Relaxed structures: R3c BiAlO3(11-20) on Pm-3m SrTiO3(110)

1 cell of BiAlO3(11-20) on 2 of SrTiO3(110), with [1-10-1] along [1-10]; the film is strained by +3.1% and +2.1% in the plane and −1.2% along its normal. The learned potential PET-MAD placed the film on the substrate, for up to three pairs of terminations. DFT then relaxed up to 6 Å on each side of the interface, with the rest of the substrate held and the rest of the film rigid, and the same atoms of each slab alone.

The strained slab of R3c BiAlO3(11-20) alone (14 Al, 14 Bi and 42 O atoms), relaxed in r2SCAN+rVV10:
70
Lattice="0 5.5182 0 -7.804 0 0 0 0 32" pbc="T T F"
O -1.581 0.625 6.722
O -5.986 1.339 7.015
Bi -0.246 1.929 7.603
O -4 5.498 7.903
Bi -4.3 2.32 7.998
Al -2.265 5.498 8.211
Al -5.781 5.496 8.333
O -7.575 0.038 8.527
O -2.104 1.473 9.24
O -5.585 3.885 9.19
O -2.003 4.21 9.434
O -5.435 1.301 9.58
Al -1.961 2.643 10.639
O -7.78 2.874 10.588
Al -5.893 2.698 10.711
Bi -0.206 5.093 10.71
Bi -3.936 5.074 10.873
O -3.854 2.873 10.959
O -5.863 4.342 11.84
O -1.744 1.351 11.983
O -1.839 4.14 12.059
O -5.909 1.585 12.222
O -3.875 0.123 13.168
Bi -0.239 2.404 13.344
Bi -4.141 2.405 13.364
Al -5.899 5.47 13.358
Al -1.998 5.471 13.355
O -7.779 0.121 13.537
O -1.997 1.558 14.529
O -5.625 4.082 14.605
O -5.626 1.331 14.748
O -1.991 4.314 14.826
O -7.777 2.882 15.812
Al -5.9 2.712 16
Al -1.997 2.711 16.003
Bi -4.141 5.163 15.988
Bi -0.238 5.164 16.008
O -3.877 2.88 16.182
O -1.723 1.323 17.25
O -5.899 4.318 17.174
O -1.724 4.09 17.393
O -5.893 1.555 17.471
O -3.875 0.123 18.457
Bi -0.239 2.404 18.633
Al -5.899 5.47 18.647
Al -1.998 5.471 18.644
Bi -4.141 2.405 18.653
O -7.779 0.121 18.827
O -1.997 1.558 19.819
O -5.729 4.134 19.93
O -5.639 1.346 20.023
O -1.963 4.327 20.147
O -7.746 2.875 21.032
Bi -0.047 5.077 21.125
Al -1.988 2.705 21.296
Bi -4.106 5.105 21.283
Al -5.858 2.65 21.36
O -3.877 2.881 21.422
O -1.532 1.327 22.447
O -5.91 4.23 22.55
O -6.018 1.493 22.775
O -1.66 3.909 22.795
O -3.667 0.036 23.48
Al -1.873 5.501 23.67
Al -6.165 5.503 23.781
Bi -0.384 2.316 24.026
O -0.092 5.514 24.114
Bi -4.137 1.912 24.431
O -2.082 1.318 25.007
O -5.479 0.591 25.284

The interface (14 Al, 14 Bi, 84 O, 14 Sr and 14 Ti atoms), relaxed in r2SCAN+rVV10:
140
Lattice="0 5.5182 0 -7.804 0 0 0 0 51.2" pbc="T T F"
O -5.85 4.438 6.858
O -1.948 4.438 6.858
O -7.802 2.602 7.764
O -3.9 2.602 7.764
Sr -7.802 0.075 7.94
Sr -3.901 0.075 7.94
Ti -5.852 3.034 7.887
Ti -1.95 3.034 7.887
O -5.852 1.203 9.177
O -1.95 1.203 9.177
O -5.854 3.964 9.437
O -1.952 3.964 9.437
Ti -5.851 0.065 10.664
Ti -1.949 0.065 10.664
Sr -7.803 2.793 10.71
Sr -3.901 2.793 10.71
O -3.902 5.502 10.672
O 0 5.502 10.672
O -5.853 1.38 12.057
O -1.951 1.38 12.057
O -5.853 4.139 12.057
O -1.951 4.139 12.057
Sr -3.902 0 13.436
Sr 0 0 13.436
Ti -5.853 2.759 13.436
O -3.902 2.759 13.436
Ti -1.951 2.759 13.436
O 0 2.759 13.436
O -5.853 1.38 14.816
O -1.951 1.38 14.816
O -5.853 4.139 14.816
O -1.951 4.139 14.816
Ti -5.853 0 16.196
O -3.902 0 16.196
Ti -1.951 0 16.196
O 0 0 16.196
Sr -3.902 2.759 16.196
Sr 0 2.759 16.196
O -5.853 1.38 17.575
O -1.951 1.38 17.575
O -5.853 4.139 17.575
O -1.951 4.139 17.575
Sr -3.902 0 18.955
Sr 0 0 18.955
Ti -5.853 2.759 18.955
O -3.902 2.759 18.955
Ti -1.951 2.759 18.955
O 0 2.759 18.955
O -1.96 1.367 20.304
O -5.821 4.174 20.311
O -5.838 1.414 20.355
O -1.971 4.13 20.355
O -7.794 0 21.652
Sr -3.914 2.756 21.695
Sr -0.018 2.762 21.701
Ti -5.886 5.498 21.707
Ti -1.968 5.508 21.717
O -3.896 0.037 21.764
O -1.855 1.467 23.023
O -5.918 1.373 23.127
O -5.891 4.124 23.056
O -1.903 4.216 23.136
O -3.882 2.767 24.345
Sr -3.926 0.014 24.434
Sr -0.036 0.012 24.437
Ti -5.903 2.731 24.474
Ti -2.021 2.699 24.483
O -7.784 2.826 24.577
O -2.003 1.261 25.725
O -5.657 4.219 25.796
O -5.738 1.433 25.893
O -1.984 4.069 25.938
O -7.774 5.357 27.04
Al -5.896 0.064 27.137
Al -1.982 0.067 27.139
Bi -4.167 3.112 27.183
Bi -0.229 3.138 27.203
O -3.88 5.372 27.344
O -5.901 3.906 28.343
O -1.733 1.386 28.437
O -1.74 4.129 28.54
O -5.875 1.17 28.638
O -3.876 2.606 29.619
Bi -4.142 0.33 29.807
Bi -0.253 0.328 29.778
Al -5.899 2.768 29.824
Al -2.003 2.769 29.808
O -7.774 2.597 29.971
O -1.985 1.177 30.987
O -5.62 4.16 31.059
O -5.615 1.406 31.202
O -1.982 3.932 31.272
O -7.775 5.371 32.263
Bi -4.139 3.09 32.439
Al -5.898 0.023 32.45
Al -1.995 0.024 32.453
Bi -0.236 3.089 32.459
O -3.874 5.373 32.633
O -5.896 3.936 33.625
O -1.721 1.412 33.7
O -1.721 4.163 33.844
O -5.891 1.18 33.921
O -3.873 2.612 34.908
Bi -4.138 0.33 35.103
Bi -0.237 0.331 35.084
Al -5.897 2.783 35.098
Al -1.996 2.782 35.095
O -7.776 2.614 35.277
O -1.994 1.177 36.269
O -5.623 4.171 36.345
O -5.623 1.404 36.488
O -1.988 3.939 36.566
O -7.775 5.371 37.552
Al -5.898 0.023 37.74
Al -1.995 0.024 37.742
Bi -4.139 3.09 37.728
Bi -0.236 3.089 37.748
O -3.874 5.373 37.922
O -5.896 3.936 38.914
O -1.798 1.334 39.041
O -1.695 4.135 39.15
O -5.91 1.178 39.206
O -3.82 2.687 40.054
Bi -3.897 0.451 40.205
Bi -0.131 0.356 40.339
Al -5.889 2.821 40.413
Al -1.951 2.876 40.518
O -7.779 2.563 40.608
O -2.156 1.255 41.648
O -5.285 1.5 41.652
O -5.621 4.069 41.834
O -2.224 3.976 41.996
O -7.502 0.274 42.556
Al -5.719 0.255 42.878
Al -2.353 5.506 42.951
Bi -4.235 2.987 43.092
O -4.073 5.267 43.442
Bi -0.214 2.052 43.628
O -5.986 1.591 44.153
O -1.585 0.671 44.36

The strained slab of R3c BiAlO3(11-20) alone (14 Al, 14 Bi and 42 O atoms), relaxed in r2SCAN+rVV10:
70
Lattice="0 5.5182 0 -7.804 0 0 0 0 32" pbc="T T F"
O -5.557 0.521 6.708
O -2.203 0.577 6.677
Bi -3.899 1.687 7.019
O 0 5.195 8.131
Al -1.878 -0.001 8.318
Al -5.964 5.44 8.303
Bi -0.04 3.019 8.446
O -3.81 0.215 8.62
O -5.887 3.845 9.178
O -1.844 3.972 9.325
O -1.625 1.362 9.488
O -5.975 1.152 9.642
O -3.895 2.559 10.734
Al -5.771 2.813 10.727
Al -2.072 2.784 10.742
Bi -4.068 0.366 10.8
O -7.716 2.715 10.785
Bi -0.096 0.416 10.887
O -1.9 1.278 12.016
O -5.634 4.172 12.021
O -5.75 1.421 12.181
O -1.969 3.994 12.194
O -7.778 5.396 13.235
Al -5.902 0.047 13.422
Al -1.999 0.048 13.425
Bi -4.143 3.114 13.411
Bi -0.24 3.114 13.431
O -3.878 5.398 13.605
O -5.9 3.96 14.597
O -1.724 1.436 14.672
O -1.725 4.188 14.816
O -5.894 1.204 14.893
O -3.877 2.636 15.88
Bi -4.142 0.354 16.076
Bi -0.241 0.355 16.056
Al -5.901 2.807 16.07
Al -2 2.806 16.067
O -7.78 2.639 16.249
O -1.998 1.201 17.241
O -5.627 4.195 17.317
O -5.627 1.429 17.46
O -1.992 3.963 17.538
O -7.778 5.396 18.524
Al -5.902 0.047 18.712
Al -1.999 0.048 18.715
Bi -4.143 3.114 18.7
Bi -0.24 3.114 18.72
O -3.878 5.398 18.894
O -5.9 3.96 19.886
O -1.802 1.358 20.013
O -1.699 4.16 20.122
O -5.914 1.202 20.178
O -3.824 2.711 21.026
Bi -3.901 0.475 21.177
Bi -0.135 0.38 21.311
Al -5.893 2.845 21.385
Al -1.955 2.9 21.49
O -7.783 2.587 21.58
O -2.16 1.279 22.62
O -5.288 1.524 22.624
O -5.625 4.093 22.806
O -2.228 4 22.968
O -7.506 0.298 23.528
Al -5.723 0.279 23.85
Al -2.356 0.012 23.922
Bi -4.239 3.011 24.064
O -4.077 5.291 24.414
Bi -0.218 2.076 24.6
O -5.99 1.615 25.125
O -1.589 0.695 25.332

The interface (14 Al, 14 Bi, 84 O, 14 Sr and 14 Ti atoms), relaxed in r2SCAN+rVV10:
140
Lattice="0 5.5182 0 -7.804 0 0 0 0 50.4" pbc="T T F"
O -5.85 4.438 6.535
O -1.948 4.438 6.535
O -7.802 2.602 7.441
O -3.9 2.602 7.441
Sr -7.802 0.075 7.617
Sr -3.901 0.075 7.617
Ti -5.852 3.034 7.564
Ti -1.95 3.034 7.564
O -5.852 1.203 8.854
O -1.95 1.203 8.854
O -5.854 3.964 9.114
O -1.952 3.964 9.114
Ti -5.851 0.065 10.341
Ti -1.949 0.065 10.341
O -3.902 5.502 10.349
O 0 5.502 10.349
Sr -7.803 2.793 10.387
Sr -3.901 2.793 10.387
O -5.853 1.38 11.734
O -1.951 1.38 11.734
O -5.853 4.139 11.734
O -1.951 4.139 11.734
Sr -3.902 0 13.113
Sr 0 0 13.113
Ti -5.853 2.759 13.113
O -3.902 2.759 13.113
Ti -1.951 2.759 13.113
O 0 2.759 13.113
O -5.853 1.38 14.493
O -1.951 1.38 14.493
O -5.853 4.139 14.493
O -1.951 4.139 14.493
Ti -5.853 0 15.872
O -3.902 0 15.872
Ti -1.951 0 15.872
O 0 0 15.872
Sr -3.902 2.759 15.872
Sr 0 2.759 15.872
O -5.853 1.38 17.252
O -1.951 1.38 17.252
O -5.853 4.139 17.252
O -1.951 4.139 17.252
Sr -3.902 0 18.631
Sr 0 0 18.631
Ti -5.853 2.759 18.631
O -3.902 2.759 18.631
Ti -1.951 2.759 18.631
O 0 2.759 18.631
O -5.861 1.369 19.982
O -1.938 1.413 20.032
O -5.875 4.131 20.029
O -1.918 4.173 19.988
O -3.893 5.514 21.328
O -7.799 0.039 21.441
Sr -3.921 2.763 21.377
Sr -0.01 2.759 21.372
Ti -5.869 5.509 21.394
Ti -1.983 5.5 21.383
O -5.754 1.463 22.702
O -1.987 4.12 22.732
O -2.019 1.369 22.806
O -5.807 4.213 22.81
O -7.784 2.763 24.021
Sr -3.941 0.012 24.113
Sr -0.024 0.016 24.11
Ti -2.003 2.733 24.149
Ti -5.924 2.699 24.162
O -3.882 2.828 24.254
O -5.905 1.262 25.404
O -1.753 4.221 25.471
O -1.835 1.436 25.573
O -5.888 4.07 25.612
O -3.872 5.355 26.715
Al -5.886 0.065 26.816
Al -1.994 0.064 26.812
Bi -4.129 3.137 26.882
Bi -0.267 3.11 26.856
O -7.784 5.372 27.022
O -2.001 3.903 28.017
O -5.637 1.383 28.115
O -5.642 4.127 28.215
O -1.974 1.167 28.315
O -7.778 2.604 29.295
Bi -4.155 0.328 29.455
Bi -0.24 0.329 29.484
Al -5.905 2.768 29.484
Al -1.997 2.767 29.5
O -3.872 2.596 29.647
O -5.888 1.179 30.664
O -1.719 4.16 30.734
O -1.714 1.406 30.879
O -5.885 3.932 30.947
O -3.873 5.371 31.939
Al -5.897 0.023 32.129
Al -1.996 0.022 32.126
Bi -4.139 3.089 32.135
Bi -0.237 3.09 32.115
O -7.777 5.373 32.309
O -1.995 3.935 33.301
O -5.623 1.411 33.377
O -5.624 4.163 33.52
O -1.989 1.179 33.597
O -7.775 2.612 34.584
Bi -4.139 0.331 34.76
Bi -0.237 0.33 34.78
Al -5.898 2.782 34.771
Al -1.995 2.782 34.774
O -3.875 2.614 34.954
O -5.897 1.176 35.946
O -1.721 4.17 36.021
O -1.722 1.404 36.165
O -5.891 3.939 36.242
O -3.873 5.371 37.229
Al -5.897 0.023 37.419
Al -1.996 0.022 37.416
Bi -4.139 3.089 37.425
Bi -0.237 3.09 37.405
O -7.777 5.373 37.598
O -1.995 3.935 38.59
O -5.594 1.397 38.686
O -5.592 4.161 38.818
O -2.056 1.162 38.9
O -7.764 2.641 39.725
Bi -4.091 0.384 39.998
Bi -0.223 0.379 40.034
Al -5.925 2.767 40.062
Al -1.934 2.887 40.169
O -3.857 2.608 40.372
O -1.761 4.366 41.249
O -5.953 1.15 41.258
O -1.528 1.581 41.484
O -5.999 3.826 41.548
Al -1.998 0.174 42.422
O -3.746 0.29 42.623
Bi -4.301 3.425 42.843
Al -5.502 0.673 42.919
Bi -7.526 3.53 43.29
O -0.896 5.273 43.698
O -5.62 2.103 43.855
O -5.859 4.753 43.883

The strained slab of R3c BiAlO3(11-20) alone (14 Al, 14 Bi and 42 O atoms), relaxed in r2SCAN+rVV10:
70
Lattice="0 5.5182 0 -7.804 0 0 0 0 32" pbc="T T F"
O -1.828 2.114 6.915
O -1.983 4.748 6.894
O -4.688 5.435 7.184
Bi -3.715 3.597 7.571
Al -1.627 0.676 7.838
Bi -0.472 3.441 7.83
O -7.673 0.332 8.094
Al -5.927 0.208 8.352
O -2.119 3.835 9.214
O -5.478 1.589 9.332
O -2.056 1.152 9.52
O -5.67 4.34 9.461
O -7.792 2.632 10.44
Al -5.878 2.912 10.598
Bi -4.107 0.433 10.749
Al -2.006 2.793 10.706
Bi -0.197 0.418 10.786
O -3.858 2.651 11.023
O -5.948 1.173 11.872
O -1.701 4.186 11.951
O -1.7 1.416 12.087
O -5.913 3.942 12.18
O -3.879 5.398 13.166
Bi -0.243 3.117 13.342
Al -2.002 0.05 13.353
Al -5.903 0.051 13.356
Bi -4.144 3.116 13.362
O -7.782 5.401 13.536
O -2 3.963 14.528
O -5.629 1.439 14.604
O -5.629 4.19 14.747
O -1.994 1.207 14.824
O -7.781 2.639 15.811
Bi -4.145 0.358 15.987
Bi -0.242 0.357 16.007
Al -5.904 2.809 15.998
Al -2.001 2.81 16.001
O -3.88 2.641 16.18
O -5.902 1.204 17.172
O -1.727 4.198 17.248
O -1.727 1.431 17.392
O -5.896 3.966 17.469
O -3.879 5.398 18.455
Al -2.002 0.05 18.643
Al -5.903 0.051 18.646
Bi -0.243 3.117 18.631
Bi -4.144 3.116 18.651
O -7.782 5.401 18.825
O -2 3.963 19.817
O -5.599 1.425 19.913
O -5.598 4.188 20.045
O -2.061 1.189 20.127
O -7.769 2.668 20.952
Bi -4.097 0.412 21.225
Bi -0.229 0.407 21.261
Al -5.93 2.794 21.289
Al -1.94 2.914 21.395
O -3.862 2.635 21.599
O -5.958 1.178 22.485
O -1.766 4.393 22.476
O -1.533 1.609 22.711
O -6.004 3.853 22.774
Al -2.003 0.201 23.649
O -3.751 0.318 23.849
Al -5.507 0.701 24.146
Bi -4.306 3.453 24.07
Bi -7.531 3.557 24.517
O -0.901 5.301 24.925
O -5.626 2.13 25.082
O -5.865 4.78 25.11
